Relaxed structures: amorphous Ge40Se52Te8

A learned potential made each cell by melting and quenching, and DFT then relaxed it at 0 K.

A cell of the glass, with its volume free (Ge40Se52Te8), relaxed in r2SCAN+rVV10:
100
Lattice="14.1571 0 0 0 14.1571 0 0 0 14.1571" pbc="T T T"
Se 8.575 5.126 0.57
Ge 10.116 9.602 0.706
Se 13.398 11.014 0.85
Ge 5.473 10.374 0.856
Se 2.025 2.224 0.996
Se 6.327 2.363 1.128
Se 8.057 12.851 1.064
Ge 10.7 5.95 1.194
Ge 1.842 9.531 1.315
Ge 8.841 2.764 1.396
Se 4.228 8.249 1.361
Ge 0.402 0.511 1.473
Se 12.308 4.192 1.488
Se 4.552 13.529 1.704
Ge 12.061 1.125 2.097
Se 3.508 5.153 2.721
Ge 5.597 1.02 3.014
Ge 13.385 12.017 3.033
Se 11.339 13.168 3.129
Ge 2.491 3.046 3.161
Se 7.022 7.156 3.155
Se 10.732 7.283 3.16
Se 1.225 13.289 3.267
Te 5.53 10.997 3.538
Se 0.138 6.829 3.561
Ge 13.279 4.701 3.683
Se 9.278 10.423 3.928
Se 8.499 3.779 3.98
Se 7.64 0.369 4.118
Ge 8.906 6.14 4.205
Ge 2.389 6.492 4.348
Se 0.492 2.918 4.441
Ge 7.187 9.191 4.388
Ge 10.626 2.566 4.463
Se 3.407 8.632 4.477
Se 4.053 1.898 4.591
Se 13.316 10.295 4.658
Se 11.697 4.581 5.447
Se 2.499 11.802 5.789
Ge 9.561 11.336 6.082
Ge 0.2 11.683 6.298
Se 2.725 5.389 6.415
Ge 7.543 0.255 6.508
Ge 8.171 6.52 6.521
Se 13.286 13.819 6.458
Se 6.441 4.892 6.645
Se 13.457 7.643 6.632
Se 7.054 8.629 6.699
Ge 2.605 9.473 6.699
Se 10.551 9.364 7.034
Ge 11.08 13.121 7.03
Te 9.916 1.367 7.08
Se 7.508 12.094 7.113
Ge 0.81 6.075 7.605
Se 5.888 1.37 7.796
Se 13.611 4.235 8.211
Te 4.714 10.239 8.17
Se 9.479 5.823 8.381
Se 0.068 10.976 8.582
Te 2.353 13.695 8.648
Ge 13.821 8.661 8.735
Ge 7.413 4.621 8.809
Te 3.133 3.61 9.32
Ge 10.541 9.882 9.32
Ge 7.606 2.173 9.481
Se 1.492 7.347 9.511
Te 10.731 12.467 9.559
Ge 3.577 11.686 10.034
Ge 0.665 3.747 10.169
Se 6.224 6.138 10.314
Se 8.537 8.958 10.314
Ge 4.411 0.733 10.394
Se 12.136 8.468 10.373
Se 13.587 1.672 10.474
Ge 1.194 0.098 10.911
Se 5.573 12.758 10.878
Ge 4.797 4.48 11.198
Se 6.155 2.482 11.532
Ge 2.161 10.135 11.611
Se 8.766 0.235 11.683
Se 4.355 8.83 11.671
Se 10.875 3.726 11.757
Se 14.003 12.512 11.797
Se 0.271 4.902 12.132
Ge 9.043 6.936 12.071
Ge 7.972 10.695 12.058
Se 2.829 0.875 12.376
Ge 13.006 2.951 12.775
Se 10.486 11.067 12.751
Ge 9.593 2.149 13.055
Se 4.055 5.106 13.35
Ge 3.471 7.454 13.362
Te 11.479 7.601 13.485
Ge 9.634 13.175 13.535
Se 1.175 7.843 13.727
Se 11.483 0.545 13.818
Se 2.815 11.369 13.8
Te 7.66 8.663 13.901
Ge 0.735 12.694 14.014
Ge 6.203 14.13 14

A cell of the glass, with its volume free (Ge40Se52Te8), relaxed in r2SCAN+rVV10:
100
Lattice="14.2595 0 0 0 14.2595 0 0 0 14.2595" pbc="T T T"
Ge 9.945 1.049 0.032
Se 11.472 6.3 0.156
Ge 4.142 0.219 0.285
Se 9.841 13.073 0.806
Ge 7.09 10.424 0.9
Ge 13.568 5.402 1.191
Se 2.506 9.945 1.309
Se 6.991 5.484 1.479
Ge 5.375 7.187 1.534
Se 3.229 6.097 1.592
Se 0.674 13.212 1.644
Te 9.044 2.807 1.672
Ge 6.52 2.08 1.868
Se 6.063 13.991 1.919
Ge 2.38 0.672 2.127
Se 1.149 2.759 2.098
Ge 2.072 7.953 2.484
Ge 13.25 1.759 2.559
Se 12.176 4.092 2.808
Se 13.942 7.55 2.861
Ge 9.379 10.745 2.865
Se 5.915 8.557 3.367
Ge 6.82 4.957 3.838
Te 10.485 8.374 3.921
Se 3.997 11.521 3.947
Se 11.135 12.206 3.99
Se 5.858 2.81 4.055
Se 7.552 11.659 4.445
Ge 5.461 13.495 4.393
Se 9.031 5.193 4.614
Te 2.656 0.717 4.808
Se 2.506 8.549 4.767
Se 9.473 1.12 4.92
Te 5.257 6.572 5.144
Ge 0.572 7.272 5.146
Ge 12.521 4.511 5.303
Ge 9.279 13.025 5.252
Se 0.865 4.894 5.452
Ge 11.799 10.154 5.523
Ge 8.331 7.444 5.553
Ge 2.691 12.503 5.658
Se 13.244 2.157 5.843
Se 0.395 11.745 5.811
Ge 11.213 1.204 6.546
Se 13.568 8.118 6.966
Se 4.535 4.268 7.061
Se 6.488 1.005 7.183
Ge 7.963 3.851 7.415
Se 10.126 10.04 7.435
Se 12.041 13.418 7.41
Ge 0.613 10.121 7.526
Ge 9.912 12.343 7.51
Se 5.887 11.468 7.784
Ge 0.741 4.365 8.018
Ge 3.584 12.067 7.955
Te 9.161 6.288 8.128
Se 2.862 9.735 8.09
Se 2.363 1.111 8.279
Se 9.993 2.341 8.3
Se 12.761 5.127 8.464
Se 1.931 6.551 8.637
Ge 6.614 13.505 8.735
Ge 4.872 2.17 8.814
Ge 4.057 5.368 9.087
Se 13.644 10.834 9.483
Se 8.858 13.094 9.486
Ge 11.761 3.315 9.627
Se 5.437 7.215 9.663
Ge 1.436 2.652 9.941
Se 7.178 3.56 9.857
Ge 2.719 13.496 9.904
Ge 7.401 5.898 10.008
Se 12.835 1.227 10.068
Se 11.488 7.774 10.715
Se 7.78 9.686 10.665
Te 5.213 0.014 10.796
Se 3.481 3.926 10.85
Ge 1.048 7.141 10.856
Ge 13.557 8.892 10.863
Se 10.637 4.186 11.478
Ge 9.857 10.697 11.717
Se 0.126 5.262 11.986
Se 2.927 7.923 12.061
Se 8.972 0.785 12.179
Ge 12.089 5.97 12.181
Se 8.075 6.102 12.304
Ge 13.294 0.938 12.39
Se 2.526 11.673 12.504
Ge 7.685 8.382 12.577
Se 13.044 12.855 12.562
Se 1.43 1.108 12.717
Ge 8.751 12.702 12.893
Se 13.68 9.39 13.208
Te 6.223 12.087 13.242
Ge 1.775 9.582 13.342
Ge 0.957 13.138 13.558
Se 5.574 8.694 13.877
Se 9.278 9.438 13.988
Se 12.185 2.12 14.137
Te 5.043 2.73 14.16

A cell of the glass, with its volume free (Ge40Se52Te8), relaxed in r2SCAN+rVV10:
100
Lattice="14.2651 0 0 0 14.2651 0 0 0 14.2651" pbc="T T T"
Ge 5.977 5.935 0.235
Se 0.285 9.721 0.494
Te 14.117 5.661 1.074
Se 4.152 10.199 1.12
Ge 9.429 1.08 1.216
Se 11.656 2.174 1.274
Se 5.821 3.845 1.303
Se 13.734 13.613 1.422
Se 8.833 13.099 1.506
Se 2.34 2.232 1.602
Ge 13.401 8.035 1.733
Se 11.033 8.414 1.82
Se 6.694 7.31 2.115
Ge 2.022 9.984 2.128
Se 5.298 14.151 2.085
Ge 9.231 4.277 2.399
Ge 3.08 0.325 2.897
Ge 7.004 5.094 2.945
Ge 12.735 0.817 2.961
Se 8.657 2.084 3.198
Ge 1.948 12.344 3.154
Ge 4.828 9.457 3.386
Se 11.288 4.945 3.458
Te 2.893 6.117 3.666
Te 7.297 10.695 3.666
Ge 0.194 5.563 3.79
Ge 5.793 12.771 3.931
Ge 12.456 11.795 3.961
Se 13.837 8.174 4.093
Se 13.921 2.292 4.314
Ge 2.088 8.634 4.375
Se 11.115 13.952 4.366
Se 3.823 11.667 4.739
Se 6.12 4.037 4.85
Se 0.424 12.561 5.036
Se 3.139 1.192 5.109
Ge 10.63 4.969 5.723
Se 6.721 14.207 5.659
Se 8.963 6.68 5.866
Ge 0.86 0.763 5.98
Te 11.185 10.435 5.969
Ge 8.526 12.333 6.137
Ge 3.628 5.593 6.303
Se 5.402 7.401 6.342
Ge 6.917 5.619 6.402
Se 9.694 2.88 6.515
Ge 11.684 0.97 6.598
Se 12.707 5.429 6.788
Ge 5.195 13.198 7.448
Te 1.801 7.229 7.578
Se 9.882 13.87 7.841
Ge 11.302 11.917 8.073
Te 7.007 11.018 8.189
Se 6.671 4.195 8.311
Se 2.532 11.048 8.318
Se 13.417 12.977 8.294
Te 1.599 3.247 8.416
Ge 8.936 3.757 8.715
Se 13.504 8.986 8.881
Ge 12.128 5.021 9.08
Ge 3.34 8.869 9.107
Ge 0.352 11.055 9.183
Se 6.263 0.313 9.278
Se 12.245 2.652 9.403
Se 9.901 5.768 9.435
Ge 5.908 7.926 9.369
Se 2.78 0.239 9.724
Ge 1.689 5.673 9.854
Te 10.191 10.61 10.027
Ge 3.703 2.587 10.18
Se 4.714 5.843 10.218
Ge 0.638 1.613 10.432
Se 8.774 2.19 10.446
Ge 6.695 12.535 10.357
Se 13.537 5.955 10.627
Ge 12.451 9.746 10.88
Se 2.192 8.584 11.25
Ge 10.948 2.432 11.421
Se 14.111 11.354 11.504
Se 4.859 11.578 11.594
Ge 3.742 13.651 11.75
Se 6.072 8.661 11.831
Se 8.387 13.418 11.816
Ge 4.117 7.386 11.907
Se 1.941 3.158 12.105
Se 11.709 0.35 12.241
Se 11.902 8.022 12.435
Se 4.974 1.165 12.813
Se 11.244 4.33 12.873
Se 7.815 5.883 12.959
Se 1.944 13.562 13.337
Se 8.328 2.013 13.638
Ge 9.206 12.082 13.617
Ge 2.769 1.516 13.671
Se 8.443 9.851 13.75
Se 11.549 11.672 13.738
Ge 13.427 1.228 13.908
Se 3.718 6.306 13.963
Ge 10.789 9.444 13.985
Ge 9.148 4.214 14.084

A cell of the glass, with its volume free (Ge40Se52Te8), relaxed in r2SCAN+rVV10:
100
Lattice="14.1428 0 0 0 14.1428 0 0 0 14.1428" pbc="T T T"
Ge 13.561 1.669 0.125
Te 4.187 4.335 0.18
Se 8.042 4.454 0.361
Se 7.813 10.267 0.445
Ge 5.193 1.792 0.553
Ge 1.455 4.635 0.569
Ge 10.539 0.995 0.737
Se 3.437 9.706 0.719
Ge 9.789 11.534 0.761
Ge 1.064 10.043 0.939
Ge 3.78 13.806 1.149
Ge 13.988 7.878 1.254
Ge 10.468 4.784 1.434
Se 12.545 14.088 1.404
Ge 7.212 2.679 1.787
Se 6.283 13.254 1.765
Se 0.312 3.03 1.902
Se 1.74 6.576 1.904
Se 6.524 7.265 2.215
Ge 12.347 10.55 2.253
Ge 6.15 10.744 2.4
Ge 8.83 8.393 2.5
Se 9.241 1.609 2.646
Se 0.32 11.587 2.618
Se 10.482 11.82 3.046
Se 12.532 8.351 3.121
Se 9.675 6.069 3.692
Ge 7.374 5.772 3.815
Se 6.448 3.614 3.86
Se 3.543 12.095 3.943
Se 3.551 1.846 4.018
Ge 11.586 1.254 4.286
Se 7.781 10.031 4.333
Se 3.449 5.438 4.426
Se 2.182 9.119 4.412
Ge 1.241 2.668 4.667
Ge 5.626 8.767 4.699
Te 14.084 0.261 5.138
Se 11.914 3.559 5.206
Ge 4.111 14.031 5.156
Se 14.042 6.289 5.636
Ge 2.108 7.089 5.556
Se 6.463 13.893 5.565
Se 6.789 6.687 6.017
Ge 2.764 10.959 6.012
Se 9.961 0.53 6.076
Ge 4.664 5.552 6.446
Te 10.692 8.049 6.723
Ge 10.523 2.639 6.854
Se 5.062 10.159 6.935
Se 0.222 9.837 7.235
Ge 6.38 12.15 7.19
Se 1.302 3.274 7.257
Se 5.363 3.513 7.437
Ge 13.179 7.753 7.355
Se 8.632 11.427 7.451
Se 8.822 4.104 7.56
Te 3.088 13.942 7.584
Se 3.244 7.009 7.658
Ge 0.208 0.977 7.775
Se 11.988 12.597 7.866
Ge 10.783 5.587 8.012
Ge 3.351 2.401 8.096
Se 12.147 2.291 8.718
Ge 13.478 11.142 9.049
Se 6.422 7.791 9.257
Se 5.972 12.989 9.399
Ge 11.413 0.128 9.498
Te 13.705 6.322 9.459
Ge 9.874 9.218 9.469
Ge 8.26 12.348 9.642
Se 9.109 0.442 9.83
Se 1.319 12.151 9.904
Te 10.202 6.542 10.564
Se 12.217 9.86 10.622
Ge 0.622 0.293 10.674
Te 2.852 2.348 10.68
Se 6.747 4.257 10.828
Se 3.893 10.053 10.784
Ge 7.627 6.557 10.89
Se 3.266 6.411 11.198
Ge 5.002 8.017 11.179
Se 8.841 10.841 11.302
Ge 14.053 8.245 11.357
Se 12.544 13.812 11.479
Ge 4.379 4.342 11.617
Ge 8.365 2.98 12.406
Te 14.138 4.943 12.618
Se 6.438 1.345 12.661
Se 6.629 7.513 12.838
Se 4.024 13.094 12.816
Ge 3.065 10.921 12.851
Se 0.701 11.108 12.971
Se 1.298 0.829 13.165
Ge 12.759 7.146 13.339
Se 11.499 2.669 13.417
Ge 6.778 12.822 13.424
Se 9.465 13.473 13.517
Se 10.495 6.777 14.086
Se 11.727 10.453 14.068

A cell of the glass, with its volume free (Ge40Se52Te8), relaxed in r2SCAN+rVV10:
100
Lattice="14.2849 0 0 0 14.2849 0 0 0 14.2849" pbc="T T T"
Se 9.146 4.533 0.153
Ge 0.31 10.218 0.206
Ge 7.336 9.047 0.403
Se 6.15 7.051 0.535
Ge 4.2 11.069 0.502
Te 13.693 12.598 0.629
Ge 10.129 6.517 0.872
Se 3.402 13.355 0.884
Se 11.225 1.401 1.041
Se 12.48 6.183 1.175
Ge 9.939 11.465 1.383
Ge 2.827 8.194 1.682
Ge 9.16 0.682 2.009
Se 0.578 8.949 2.164
Se 7.788 10.221 2.469
Se 4.201 10.009 2.577
Se 11.552 9.945 2.757
Se 4.076 2.171 3.013
Se 14.222 2.256 2.971
Se 2.889 6.214 3.034
Ge 4.127 14.084 3.104
Se 9.375 6.632 3.173
Se 9.781 13.093 3.273
Se 7.867 2.191 3.359
Ge 9.548 8.948 3.56
Se 6.174 13.06 3.657
Ge 1.972 1.812 4.093
Se 2.14 13.718 4.37
Se 12.284 4.829 4.736
Se 5.914 8.278 4.804
Ge 4.23 6.626 4.932
Ge 7.216 0.533 4.993
Ge 10.463 1.644 5.111
Ge 13.688 2.982 5.174
Ge 11.672 10.788 5.303
Se 5.568 4.706 5.375
Se 9.378 9.773 5.713
Ge 7.368 6.473 5.83
Te 13.576 8.653 5.902
Se 2.801 10.493 5.907
Se 1.648 3.174 6.004
Se 9.105 14.019 6.232
Se 12.66 1.179 6.396
Ge 4.207 12.676 6.45
Se 5.943 1.4 6.779
Te 9.286 3.465 6.855
Se 2.975 6.852 6.932
Ge 11.413 4.984 6.965
Se 14.089 12.291 7.088
Ge 4.618 9.195 7.243
Se 6.346 11.343 7.21
Se 10.316 7.019 7.41
Ge 1.018 10.156 7.636
Ge 4.638 5.187 7.96
Ge 12.225 8.278 8.08
Ge 7.957 1.065 8.267
Se 13.359 4.661 8.304
Se 6.595 6.807 8.393
Se 2.682 13.129 8.375
Ge 11.83 1.735 8.859
Se 11.139 10.213 8.874
Ge 12.668 12.097 8.93
Se 10.948 13.685 9.009
Se 3.678 2.305 9.402
Ge 8.426 5.282 9.511
Ge 6.074 11.154 9.541
Ge 13.321 6.672 9.64
Se 14.129 1.384 9.909
Ge 3.929 14.276 9.936
Se 1.256 7.274 10.009
Te 3.908 9.831 9.968
Se 7.908 9.961 10.424
Te 6.419 13.609 10.469
Te 7.308 2.992 10.594
Se 4.139 5.664 10.934
Ge 6.343 8.107 10.861
Se 14.047 11.9 10.892
Ge 4.856 3.408 11.205
Ge 1.696 5.138 11.185
Se 8.461 6.671 11.55
Se 12.284 5.792 11.624
Se 10.811 2.206 11.731
Ge 1.758 2.261 11.895
Ge 13.018 1.253 11.984
Se 2.707 13.907 11.965
Ge 12.786 13.114 12.483
Se 10.448 12.701 12.552
Se 13.286 9.138 12.807
Ge 7.139 5.277 13.176
Ge 4.774 0.248 13.261
Se 2.44 10.287 13.257
Ge 10.088 0.635 13.362
Ge 13.442 6.859 13.408
Ge 3.415 7.799 13.506
Se 6.187 10.855 13.468
Se 1.432 6.044 13.609
Se 0.008 2.283 13.659
Te 4.001 2.905 13.653
Te 9.782 8.769 13.825
Se 7.898 0.475 14.246

A cell of the glass, with its volume free (Ge40Se52Te8), relaxed in r2SCAN+rVV10:
100
Lattice="14.1965 0 0 0 14.1965 0 0 0 14.1965" pbc="T T T"
Se 10.55 2.658 0.049
Se 5.981 5.986 0.032
Se 6.753 1.977 0.263
Ge 0.509 11.543 0.497
Se 3.331 4.113 0.746
Ge 3.661 9.832 0.878
Se 6.304 12.859 1.012
Ge 8.692 12.909 1.379
Ge 8.741 2.337 1.533
Se 12.072 8.76 1.57
Ge 3.099 1.925 1.761
Te 1.42 7.011 1.767
Ge 0.212 9.35 1.806
Te 2.746 12.268 1.975
Se 12.782 12.508 1.951
Te 0.469 1.514 2.163
Ge 9.702 5.76 2.156
Se 5.397 9.269 2.526
Se 7.91 4.281 2.57
Se 11.825 5.001 2.555
Se 9.109 11.011 2.708
Ge 11.45 10.643 2.849
Se 9.117 0.485 2.941
Te 5.123 1.418 3.401
Se 9.354 7.569 3.534
Ge 12.391 2.21 3.668
Ge 0.313 13.408 3.771
Se 4.693 5.47 3.925
Ge 1.949 7.798 4.213
Se 0.583 9.792 4.165
Ge 11.704 6.977 4.324
Ge 4.229 8.702 4.482
Ge 4.156 12.333 4.575
Ge 5.19 3.469 5.056
Se 12.36 0.034 5.161
Se 13.273 3.656 5.396
Te 11.83 10.073 5.411
Se 9.335 2.64 5.507
Se 7.52 9.68 5.664
Ge 5.26 6.937 5.782
Se 3.575 10.396 5.987
Se 2.49 13.572 6.006
Se 1.324 6.448 6.128
Ge 6.423 11.815 6.227
Se 8.829 12.988 6.244
Ge 7.4 3.82 6.366
Ge 9.519 10.704 6.435
Se 6.191 0.625 6.487
Se 3.311 3.207 6.485
Ge 11.225 3.638 6.608
Te 7.761 6.387 6.704
Ge 3.879 0.963 7.048
Te 10.806 6.126 7.079
Ge 13.079 0.442 7.399
Ge 3.254 7.169 7.457
Se 0.755 1.68 8.108
Se 13.178 12.395 8.132
Se 13.773 8.968 8.164
Se 11.364 1.905 8.416
Ge 7.775 12.148 8.486
Se 7.136 3.452 8.712
Ge 6.451 1.177 8.804
Se 9.621 10.591 8.831
Se 5.757 9.181 8.93
Ge 1.821 8.712 8.973
Se 3.944 5.636 9.237
Se 13.662 4.951 9.252
Se 4.18 0.712 9.412
Se 2.412 10.957 9.594
Ge 13.463 2.6 9.823
Se 8.166 14.129 9.886
Ge 5.4 7.214 10.23
Ge 13.202 8.891 10.458
Ge 13.243 12.799 10.497
Ge 4.386 10.185 10.619
Se 11.206 7.667 10.697
Se 10.352 4.093 10.787
Se 7.573 6.392 10.814
Ge 12.255 5.567 11.049
Se 11.52 0.068 11.073
Se 1.081 7.961 11.275
Se 1.785 3.497 11.394
Se 5.386 3.33 11.502
Se 0.858 13.881 11.52
Se 12.583 10.817 11.664
Se 5.148 12.093 11.794
Se 4.332 8.288 12.116
Ge 13.367 1.411 12.177
Ge 1.434 5.62 12.717
Ge 3.466 2.837 12.903
Ge 9.399 4.244 12.926
Ge 7.127 13.998 12.859
Ge 7.558 7.315 13.046
Ge 6.905 4.008 13.165
Se 13.206 5.47 13.196
Te 8.122 9.803 13.256
Se 9.456 13.177 13.399
Ge 5.727 10.833 13.822
Se 3.392 0.665 13.908
Se 9.785 6.455 13.85
